Relaxed structures from a DFT study of Si on Co's site at the basal ⟨a⟩ edge dislocation in Co (P63/mmc)

They can include metastable forms and reference structures, such as a clean host or a free molecule. Learned potentials proposed many of the starting structures, and made any amorphous part.

The defect in the dipole's cell (Co743Si, net moment 1231.8 μB), relaxed in RPBE with the first 500 atoms held:
744
Lattice="39.1538 0 0 0.0682 24.4975 2.1788 0 0 8.7151" pbc="T T T"
Co 9.427 5.296 0.511
Co 12.111 5.293 0.528
Co 4.012 5.225 0.642
Co 6.728 5.303 0.561
Co 14.832 5.261 0.603
Co 19.924 0.987 0.742
Co 38.115 0.956 0.746
Co 1.569 1.085 0.725
Co 17.309 1.12 0.718
Co 4.181 1.202 0.7
Co 14.694 1.227 0.691
Co 6.795 1.272 0.68
Co 9.428 1.291 0.673
Co 12.07 1.279 0.676
Co 25.227 4.828 0.71
Co 27.77 4.785 0.712
Co 30.311 4.782 0.713
Co 32.853 4.818 0.712
Co 22.678 4.904 0.705
Co 35.397 4.888 0.71
Co 20.113 5.01 0.694
Co 37.952 4.985 0.704
Co 1.378 5.101 0.686
Co 17.511 5.135 0.667
Co 27.724 0.73 0.791
Co 30.327 0.726 0.792
Co 25.126 0.775 0.777
Co 32.924 0.762 0.779
Co 35.516 0.841 0.763
Co 22.529 0.862 0.76
Co 5.88 9.446 0.857
Co 10.704 9.447 0.927
Co 8.297 9.457 0.914
Co 13.114 9.45 0.887
Co 8.098 3.301 1.234
Co 10.758 3.294 1.22
Co 2.815 3.167 1.345
Co 16.056 3.208 1.316
Co 5.452 3.277 1.287
Co 13.414 3.287 1.257
Co 29.032 2.748 1.447
Co 23.881 2.838 1.432
Co 26.457 2.773 1.443
Co 31.605 2.765 1.446
Co 34.178 2.823 1.438
Co 21.295 2.939 1.408
Co 36.756 2.914 1.421
Co 0.197 3.033 1.391
Co 18.688 3.068 1.37
Co 31.555 6.834 1.409
Co 34.058 6.886 1.416
Co 36.555 6.968 1.428
Co 39.034 7.077 1.449
Co 36.426 11.074 1.426
Co 36.335 15.195 1.408
Co 19.091 7.109 1.463
Co 2.326 7.209 1.496
Co 16.668 7.256 1.538
Co 38.873 11.199 1.466
Co 2.159 11.333 1.507
Co 38.774 15.333 1.453
Co 2.073 15.455 1.482
Co 4.541 15.55 1.504
Co 7.018 15.61 1.521
Co 9.498 15.634 1.53
Co 11.977 15.621 1.527
Co 14.454 15.571 1.511
Co 4.726 7.351 1.606
Co 4.603 11.448 1.552
Co 7.053 11.51 1.598
Co 9.497 11.519 1.625
Co 11.937 11.513 1.614
Co 14.385 11.471 1.573
Co 7.105 7.394 1.748
Co 14.284 7.38 1.679
Co 9.499 7.357 1.81
Co 11.901 7.366 1.789
Co 8.084 5.301 2.708
Co 10.768 5.293 2.689
Co 13.466 5.29 2.739
Co 2.685 5.163 2.847
Co 16.184 5.202 2.819
Co 5.364 5.279 2.782
Co 34.017 8.931 2.846
Co 36.408 13.135 2.837
Co 36.248 17.255 2.838
Co 23.828 0.813 2.948
Co 21.228 0.921 2.93
Co 36.815 0.895 2.934
Co 0.264 1.021 2.915
Co 2.875 1.147 2.892
Co 18.617 1.054 2.909
Co 5.487 1.244 2.867
Co 16.001 1.18 2.883
Co 8.109 1.286 2.854
Co 10.75 1.288 2.852
Co 13.384 1.26 2.861
Co 26.499 4.802 2.89
Co 29.041 4.779 2.891
Co 31.582 4.795 2.891
Co 34.124 4.849 2.89
Co 23.953 4.862 2.887
Co 36.673 4.933 2.886
Co 0.084 5.042 2.875
Co 21.398 4.954 2.88
Co 18.818 5.07 2.862
Co 36.488 9.019 2.867
Co 38.945 9.135 2.894
Co 2.234 9.27 2.934
Co 38.848 13.268 2.879
Co 2.138 13.397 2.919
Co 38.682 17.392 2.898
Co 2 17.507 2.923
Co 4.494 17.596 2.936
Co 14.507 17.618 2.94
Co 6.996 17.656 2.944
Co 9.501 17.681 2.947
Co 12.005 17.668 2.946
Co 1.774 21.559 2.94
Co 17.234 21.588 2.938
Co 4.356 21.657 2.92
Co 6.929 21.723 2.91
Co 12.077 21.736 2.91
Co 14.652 21.68 2.919
Co 9.502 21.751 2.907
Co 26.424 0.747 2.964
Co 29.026 0.724 2.973
Co 31.626 0.739 2.966
Co 34.22 0.796 2.95
Co 16.754 9.315 2.956
Co 4.665 9.403 2.997
Co 14.325 9.43 3.032
Co 4.591 13.5 2.958
Co 14.402 13.522 2.971
Co 7.047 13.562 2.987
Co 9.499 13.581 2.998
Co 11.949 13.57 2.994
Co 35.703 21.3 3.024
Co 38.328 21.434 2.974
Co 9.501 9.449 3.107
Co 7.091 9.462 3.068
Co 11.908 9.45 3.091
Co 6.774 3.299 3.437
Co 9.428 3.297 3.399
Co 12.088 3.293 3.412
Co 1.503 3.099 3.549
Co 17.375 3.14 3.523
Co 4.133 3.23 3.496
Co 14.736 3.26 3.465
Co 25.169 2.801 3.617
Co 27.744 2.755 3.625
Co 30.319 2.752 3.626
Co 32.892 2.789 3.622
Co 22.59 2.884 3.6
Co 35.466 2.864 3.609
Co 19.995 3.001 3.57
Co 38.051 2.971 3.586
Co 32.807 6.855 3.591
Co 35.308 6.923 3.6
Co 37.798 7.02 3.615
Co 1.109 7.141 3.646
Co 35.2 11.022 3.585
Co 37.65 11.134 3.625
Co 37.553 15.265 3.612
Co 0.845 15.397 3.647
Co 3.142 19.59 3.646
Co 15.861 19.616 3.647
Co 5.689 19.667 3.643
Co 8.231 19.712 3.642
Co 10.772 19.718 3.642
Co 13.314 19.685 3.644
Co 36.955 23.383 3.635
Co 0.411 23.512 3.613
Co 18.601 23.545 3.607
Co 3.012 23.633 3.595
Co 5.606 23.722 3.579
Co 13.402 23.739 3.573
Co 15.998 23.662 3.589
Co 8.2 23.768 3.565
Co 10.802 23.773 3.561
Co 17.873 7.18 3.671
Co 3.531 7.281 3.721
Co 0.939 11.266 3.665
Co 3.38 11.396 3.708
Co 15.61 11.429 3.727
Co 3.305 15.506 3.672
Co 5.779 15.585 3.692
Co 8.258 15.627 3.706
Co 10.738 15.632 3.709
Co 13.216 15.601 3.699
Co 37.147 19.369 3.677
Co 0.583 19.487 3.654
Co 31.726 23.219 3.678
Co 34.343 23.275 3.661
Co 15.473 7.331 3.782
Co 5.828 11.487 3.755
Co 8.277 11.519 3.794
Co 10.717 11.517 3.803
Co 13.16 11.499 3.775
Co 5.916 7.396 3.861
Co 13.095 7.382 3.925
Co 8.299 7.373 3.97
Co 10.701 7.354 3.988
Co 6.728 5.302 4.919
Co 9.427 5.296 4.868
Co 12.111 5.294 4.886
Co 14.694 1.227 5.049
Co 6.795 1.272 5.037
Co 9.428 1.291 5.031
Co 12.07 1.279 5.034
Co 1.378 5.101 5.043
Co 17.511 5.135 5.024
Co 4.011 5.226 4.999
Co 14.831 5.261 4.96
Co 35.254 8.971 5.035
Co 37.628 13.2 5.037
Co 27.724 0.73 5.149
Co 25.126 0.775 5.135
Co 32.924 0.762 5.137
Co 35.516 0.841 5.121
Co 22.529 0.862 5.118
Co 19.924 0.987 5.099
Co 38.115 0.956 5.104
Co 1.569 1.085 5.083
Co 17.309 1.12 5.075
Co 4.181 1.202 5.058
Co 25.227 4.828 5.067
Co 27.77 4.785 5.07
Co 30.311 4.782 5.07
Co 32.853 4.818 5.07
Co 22.678 4.904 5.063
Co 35.397 4.888 5.068
Co 20.113 5.01 5.052
Co 37.952 4.985 5.061
Co 37.719 9.074 5.058
Co 1.014 9.201 5.09
Co 3.45 9.34 5.14
Co 0.915 13.334 5.078
Co 3.363 13.453 5.117
Co 37.459 17.326 5.054
Co 0.76 17.452 5.092
Co 3.245 17.555 5.109
Co 5.744 17.63 5.119
Co 13.257 17.647 5.123
Co 8.248 17.673 5.125
Co 10.753 17.679 5.126
Co 0.477 21.499 5.134
Co 3.067 21.612 5.108
Co 15.941 21.639 5.106
Co 5.642 21.695 5.093
Co 8.215 21.742 5.087
Co 10.789 21.749 5.087
Co 13.364 21.713 5.092
Co 30.327 0.726 5.15
Co 5.88 9.446 5.214
Co 15.539 9.382 5.171
Co 13.114 9.45 5.245
Co 5.819 13.536 5.153
Co 8.274 13.576 5.174
Co 10.724 13.579 5.176
Co 13.175 13.552 5.164
Co 34.384 21.243 5.232
Co 37.018 21.367 5.176
Co 10.704 9.447 5.285
Co 8.297 9.457 5.272
Co 5.452 3.278 5.645
Co 8.099 3.301 5.591
Co 10.759 3.294 5.577
Co 13.414 3.287 5.615
Co 0.197 3.033 5.748
Co 18.688 3.068 5.727
Co 2.815 3.167 5.703
Co 16.056 3.208 5.674
Co 6.902 23.75 5.75
Co 9.5 23.775 5.739
Co 12.103 23.761 5.744
Co 29.031 2.748 5.805
Co 23.881 2.838 5.789
Co 26.457 2.773 5.801
Co 31.605 2.765 5.803
Co 34.178 2.823 5.795
Co 21.295 2.939 5.766
Co 36.756 2.914 5.778
Co 31.555 6.834 5.767
Co 34.058 6.886 5.774
Co 36.555 6.968 5.786
Co 19.091 7.109 5.82
Co 39.034 7.077 5.806
Co 36.426 11.074 5.784
Co 38.873 11.199 5.823
Co 36.335 15.195 5.766
Co 38.774 15.333 5.81
Co 2.073 15.455 5.839
Co 38.447 19.429 5.842
Co 1.865 19.542 5.828
Co 4.416 19.633 5.823
Co 6.96 19.694 5.821
Co 9.501 19.72 5.82
Co 12.043 19.706 5.822
Co 14.587 19.655 5.824
Co 33.036 23.24 5.85
Co 35.649 23.324 5.827
Co 38.261 23.447 5.803
Co 19.906 23.478 5.797
Co 1.712 23.575 5.783
Co 17.298 23.608 5.777
Co 4.309 23.683 5.766
Co 14.7 23.706 5.76
Co 2.326 7.209 5.854
Co 16.668 7.256 5.895
Co 2.159 11.333 5.865
Co 4.603 11.448 5.91
Co 14.385 11.471 5.93
Co 4.541 15.55 5.861
Co 7.018 15.61 5.879
Co 9.498 15.634 5.888
Co 11.977 15.621 5.884
Co 14.454 15.571 5.869
Co 35.831 19.305 5.878
Co 4.726 7.352 5.964
Co 14.284 7.38 6.036
Co 7.053 11.51 5.956
Co 9.497 11.519 5.982
Co 11.937 11.513 5.972
Co 7.105 7.393 6.106
Co 11.901 7.366 6.147
Co 9.498 7.357 6.167
Co 10.768 5.293 7.047
Co 5.364 5.28 7.14
Co 8.084 5.301 7.065
Co 13.467 5.29 7.097
Co 2.875 1.147 7.249
Co 5.487 1.244 7.225
Co 16.001 1.18 7.24
Co 8.109 1.286 7.211
Co 10.75 1.288 7.21
Co 13.385 1.26 7.218
Co 26.499 4.802 7.247
Co 29.041 4.779 7.249
Co 31.582 4.795 7.249
Co 34.124 4.849 7.248
Co 23.953 4.862 7.244
Co 36.673 4.933 7.244
Co 0.084 5.042 7.233
Co 21.398 4.954 7.237
Co 18.818 5.07 7.22
Co 2.685 5.163 7.205
Co 16.184 5.202 7.176
Co 34.017 8.931 7.204
Co 36.488 9.019 7.225
Co 36.408 13.135 7.194
Co 38.848 13.268 7.237
Co 36.248 17.255 7.195
Co 26.424 0.747 7.322
Co 29.026 0.724 7.33
Co 31.626 0.739 7.323
Co 23.828 0.813 7.305
Co 34.22 0.796 7.308
Co 21.228 0.921 7.288
Co 36.815 0.895 7.292
Co 0.264 1.021 7.273
Co 18.617 1.054 7.266
Co 38.945 9.135 7.252
Co 2.234 9.27 7.291
Co 16.754 9.314 7.314
Co 2.138 13.397 7.276
Co 4.591 13.5 7.315
Co 14.402 13.522 7.328
Co 7.047 13.562 7.345
Co 38.682 17.392 7.256
Co 2 17.507 7.28
Co 4.494 17.596 7.293
Co 14.507 17.618 7.297
Co 6.996 17.656 7.302
Co 9.501 17.681 7.305
Co 12.005 17.668 7.304
Co 38.328 21.434 7.332
Co 1.774 21.558 7.298
Co 17.234 21.588 7.296
Co 4.356 21.658 7.278
Co 6.929 21.723 7.268
Co 12.077 21.736 7.267
Co 14.652 21.68 7.276
Co 9.502 21.751 7.265
Co 4.665 9.403 7.354
Co 14.325 9.43 7.389
Co 7.091 9.461 7.426
Co 11.908 9.45 7.449
Co 9.499 13.581 7.356
Co 11.949 13.57 7.351
Co 35.703 21.3 7.382
Co 9.501 9.449 7.464
Co 6.773 3.299 7.794
Co 9.428 3.296 7.756
Co 12.088 3.293 7.769
Co 14.736 3.26 7.823
Co 19.995 3.001 7.927
Co 38.051 2.971 7.944
Co 1.503 3.099 7.906
Co 17.375 3.14 7.881
Co 4.133 3.23 7.853
Co 32.807 6.855 7.948
Co 35.2 11.022 7.943
Co 5.605 23.722 7.937
Co 13.402 23.739 7.93
Co 15.998 23.662 7.947
Co 8.2 23.768 7.922
Co 10.802 23.773 7.919
Co 25.169 2.801 7.975
Co 27.744 2.755 7.982
Co 30.319 2.752 7.983
Co 32.892 2.789 7.979
Co 22.59 2.884 7.958
Co 35.466 2.864 7.967
Co 35.308 6.923 7.958
Co 37.798 7.02 7.973
Co 1.109 7.141 8.003
Co 17.873 7.18 8.028
Co 37.65 11.134 7.982
Co 0.939 11.266 8.022
Co 37.553 15.265 7.969
Co 0.845 15.397 8.005
Co 3.305 15.506 8.03
Co 5.779 15.585 8.049
Co 37.147 19.368 8.035
Co 0.583 19.487 8.012
Co 3.142 19.59 8.003
Co 15.861 19.616 8.005
Co 5.689 19.667 8
Co 8.231 19.712 7.999
Co 10.772 19.718 8
Co 13.314 19.685 8.001
Co 31.726 23.219 8.035
Co 34.343 23.275 8.018
Co 36.955 23.383 7.993
Co 0.411 23.512 7.971
Co 18.601 23.545 7.965
Co 3.012 23.633 7.953
Co 3.531 7.281 8.078
Co 15.473 7.33 8.139
Co 3.38 11.396 8.066
Co 15.61 11.429 8.085
Co 5.828 11.487 8.112
Co 13.16 11.5 8.132
Co 8.258 15.627 8.063
Co 10.738 15.632 8.067
Co 13.216 15.601 8.056
Co 5.916 7.397 8.218
Co 8.276 11.519 8.152
Co 10.717 11.517 8.16
Co 8.298 7.372 8.327
Co 10.701 7.354 8.346
Co 13.095 7.382 8.282
Co 35.254 8.971 9.392
Co 37.719 9.074 9.416
Co 1.014 9.201 9.448
Co 37.628 13.2 9.395
Co 0.915 13.334 9.435
Co 37.459 17.326 9.411
Co 0.76 17.452 9.449
Co 5.642 21.695 9.45
Co 8.215 21.742 9.444
Co 10.789 21.749 9.444
Co 13.364 21.713 9.449
Co 3.45 9.34 9.498
Co 15.539 9.382 9.529
Co 3.363 13.453 9.475
Co 5.819 13.536 9.511
Co 8.274 13.576 9.531
Co 10.724 13.579 9.534
Co 13.175 13.551 9.521
Co 3.245 17.555 9.466
Co 5.744 17.63 9.477
Co 13.257 17.647 9.48
Co 8.248 17.673 9.482
Co 10.753 17.679 9.484
Co 37.018 21.367 9.533
Co 0.477 21.499 9.492
Co 3.066 21.612 9.465
Co 15.941 21.639 9.463
Co 34.384 21.243 9.589
Co 1.712 23.575 10.14
Co 17.298 23.608 10.134
Co 4.309 23.683 10.124
Co 6.902 23.75 10.108
Co 14.7 23.706 10.117
Co 9.5 23.776 10.097
Co 12.103 23.761 10.102
Co 35.831 19.305 10.236
Co 38.447 19.429 10.2
Co 1.865 19.542 10.185
Co 4.416 19.632 10.18
Co 6.96 19.694 10.178
Co 9.501 19.72 10.178
Co 12.043 19.706 10.179
Co 14.587 19.655 10.181
Co 33.036 23.24 10.207
Co 35.649 23.324 10.184
Co 38.261 23.447 10.16
Co 19.906 23.478 10.154
Co 24.259 15.095 1.342
Co 26.546 6.841 1.409
Co 29.05 6.819 1.407
Co 24.046 6.898 1.416
Co 21.556 6.99 1.432
Co 26.618 10.942 1.366
Co 29.067 10.921 1.356
Co 31.517 10.93 1.363
Co 24.159 11 1.396
Co 33.972 10.98 1.388
Co 21.71 11.101 1.435
Co 21.821 15.222 1.417
Co 19.269 11.235 1.479
Co 16.831 11.372 1.525
Co 19.383 15.364 1.462
Co 16.925 15.484 1.49
Co 29.078 17.14 2.54
Co 26.687 17.136 2.567
Co 31.477 17.115 2.581
Co 26.625 12.974 2.749
Co 29.067 12.987 2.728
Co 31.509 12.985 2.747
Co 33.856 17.119 2.71
Co 24.318 17.158 2.72
Co 24.103 8.941 2.848
Co 26.581 8.884 2.831
Co 29.059 8.866 2.823
Co 31.538 8.881 2.83
Co 24.185 13.031 2.799
Co 33.961 13.03 2.79
Co 21.741 13.165 2.845
Co 21.917 17.278 2.842
Co 21.638 9.042 2.872
Co 19.189 9.17 2.905
Co 19.301 13.302 2.89
Co 16.856 13.43 2.933
Co 19.479 17.42 2.904
Co 17.003 17.534 2.928
Co 22.461 21.324 3.021
Co 19.834 21.464 2.972
Co 25.101 21.221 3.08
Co 27.753 21.202 3.126
Co 30.415 21.201 3.128
Co 33.064 21.208 3.082
Co 30.26 15.047 3.428
Co 27.848 15.056 3.43
Co 27.84 10.927 3.534
Co 30.289 10.922 3.535
Si 25.462 15.026 3.479
Co 32.685 15.043 3.479
Co 27.798 6.825 3.586
Co 30.302 6.821 3.586
Co 22.798 6.94 3.602
Co 25.295 6.863 3.591
Co 20.319 7.046 3.623
Co 25.388 10.948 3.556
Co 22.936 11.044 3.589
Co 32.743 10.95 3.552
Co 20.491 11.166 3.635
Co 35.117 15.126 3.555
Co 23.053 15.153 3.568
Co 20.619 15.294 3.619
Co 21.214 23.41 3.63
Co 18.051 11.305 3.68
Co 18.158 15.428 3.655
Co 15.693 15.532 3.68
Co 34.491 19.244 3.731
Co 23.659 19.27 3.727
Co 21.011 19.395 3.675
Co 18.421 19.516 3.655
Co 26.449 23.227 3.675
Co 29.087 23.208 3.681
Co 23.83 23.292 3.657
Co 26.387 19.204 3.809
Co 29.081 19.204 3.843
Co 31.769 19.196 3.811
Co 27.876 17.147 4.73
Co 30.279 17.138 4.728
Co 25.478 17.1 4.808
Co 32.666 17.099 4.815
Co 27.851 12.981 4.915
Co 30.289 12.98 4.911
Co 32.735 13 4.945
Co 25.341 8.908 5.018
Co 27.819 8.87 5.003
Co 30.299 8.868 5.003
Co 32.778 8.901 5.016
Co 22.869 8.987 5.038
Co 25.4 12.978 4.959
Co 22.951 13.091 5.002
Co 35.186 13.076 4.993
Co 20.516 13.229 5.047
Co 23.098 17.209 4.97
Co 35.047 17.181 4.961
Co 20.411 9.101 5.066
Co 17.97 9.241 5.106
Co 18.078 13.369 5.09
Co 15.629 13.481 5.132
Co 20.695 17.356 5.058
Co 18.241 17.481 5.097
Co 15.756 17.58 5.113
Co 18.531 21.529 5.131
Co 23.784 21.257 5.233
Co 21.144 21.394 5.173
Co 26.426 21.205 5.286
Co 29.084 21.205 5.311
Co 31.742 21.198 5.288
Co 26.658 15.045 5.619
Co 31.477 15.039 5.627
Co 29.067 15.054 5.596
Co 26.614 10.938 5.724
Co 29.064 10.918 5.712
Co 31.516 10.93 5.72
Co 33.972 10.981 5.745
Co 24.235 15.078 5.713
Co 33.901 15.072 5.695
Co 26.547 6.84 5.767
Co 29.05 6.818 5.765
Co 24.045 6.899 5.775
Co 21.556 6.989 5.79
Co 24.161 10.995 5.753
Co 21.711 11.097 5.792
Co 19.269 11.233 5.836
Co 21.815 15.222 5.774
Co 19.38 15.364 5.817
Co 16.925 15.484 5.847
Co 19.71 19.459 5.842
Co 17.138 19.57 5.829
Co 22.523 23.345 5.821
Co 25.138 23.253 5.846
Co 16.831 11.371 5.882
Co 25.039 19.198 5.941
Co 22.323 19.33 5.876
Co 27.766 23.213 5.858
Co 30.409 23.209 5.859
Co 27.745 19.208 6.015
Co 30.421 19.202 6.014
Co 33.13 19.203 5.952
Co 26.676 17.124 6.929
Co 29.078 17.146 6.896
Co 31.476 17.116 6.938
Co 26.628 12.989 7.108
Co 29.07 12.981 7.086
Co 31.511 12.984 7.103
Co 33.962 13.03 7.148
Co 24.298 17.132 7.068
Co 33.856 17.119 7.067
Co 24.104 8.944 7.207
Co 26.58 8.886 7.189
Co 29.059 8.865 7.181
Co 31.538 8.88 7.187
Co 21.639 9.041 7.23
Co 24.178 13.042 7.157
Co 21.737 13.159 7.203
Co 19.299 13.301 7.247
Co 21.91 17.281 7.203
Co 19.189 9.169 7.263
Co 16.855 13.43 7.29
Co 19.475 17.421 7.261
Co 17.001 17.534 7.286
Co 19.834 21.464 7.329
Co 25.104 21.218 7.435
Co 33.064 21.207 7.44
Co 22.46 21.324 7.38
Co 27.755 21.207 7.485
Co 30.414 21.201 7.485
Co 30.271 15.047 7.787
Co 32.687 15.042 7.837
Co 25.458 15.054 7.841
Co 27.86 15.05 7.78
Co 27.798 6.825 7.944
Co 30.302 6.821 7.944
Co 25.295 6.866 7.949
Co 27.841 10.924 7.894
Co 30.29 10.921 7.893
Co 32.744 10.95 7.909
Co 25.389 10.959 7.915
Co 23.041 15.146 7.923
Co 35.118 15.126 7.912
Co 22.799 6.94 7.96
Co 20.319 7.046 7.98
Co 22.934 11.042 7.952
Co 20.489 11.164 7.993
Co 18.05 11.304 8.038
Co 20.603 15.294 7.979
Co 18.155 15.428 8.014
Co 15.692 15.532 8.038
Co 21.01 19.396 8.034
Co 18.42 19.516 8.013
Co 26.448 23.227 8.032
Co 29.088 23.209 8.039
Co 23.831 23.292 8.013
Co 21.214 23.41 7.987
Co 34.492 19.244 8.089
Co 23.667 19.263 8.081
Co 26.394 19.206 8.163
Co 29.079 19.205 8.205
Co 31.768 19.196 8.168
Co 27.88 17.137 9.076
Co 30.281 17.137 9.086
Co 25.491 17.121 9.161
Co 32.668 17.1 9.172
Co 25.404 13.005 9.303
Co 27.851 12.985 9.269
Co 30.29 12.98 9.268
Co 32.736 13 9.303
Co 23.113 17.202 9.325
Co 35.048 17.181 9.319
Co 25.341 8.911 9.376
Co 27.819 8.873 9.362
Co 30.298 8.869 9.361
Co 32.778 8.901 9.373
Co 22.87 8.99 9.397
Co 20.412 9.103 9.424
Co 22.958 13.101 9.359
Co 35.186 13.076 9.35
Co 20.519 13.23 9.404
Co 18.079 13.369 9.448
Co 20.701 17.355 9.417
Co 17.97 9.241 9.464
Co 15.629 13.481 9.49
Co 18.243 17.481 9.455
Co 15.756 17.579 9.471
Co 21.144 21.394 9.531
Co 18.531 21.529 9.489
Co 26.427 21.207 9.642
Co 31.741 21.197 9.645
Co 23.78 21.263 9.584
Co 29.084 21.204 9.672
Co 26.67 15.049 9.969
Co 31.479 15.039 9.987
Co 29.075 15.053 9.958
Co 33.903 15.072 10.053
Co 22.324 19.329 10.23
Co 19.709 19.458 10.199
Co 17.138 19.569 10.187
Co 27.766 23.214 10.215
Co 30.409 23.209 10.217
Co 22.522 23.347 10.179
Co 25.137 23.253 10.204
Co 25.023 19.225 10.299
Co 33.13 19.203 10.31
Co 27.73 19.195 10.375
Co 30.42 19.2 10.373
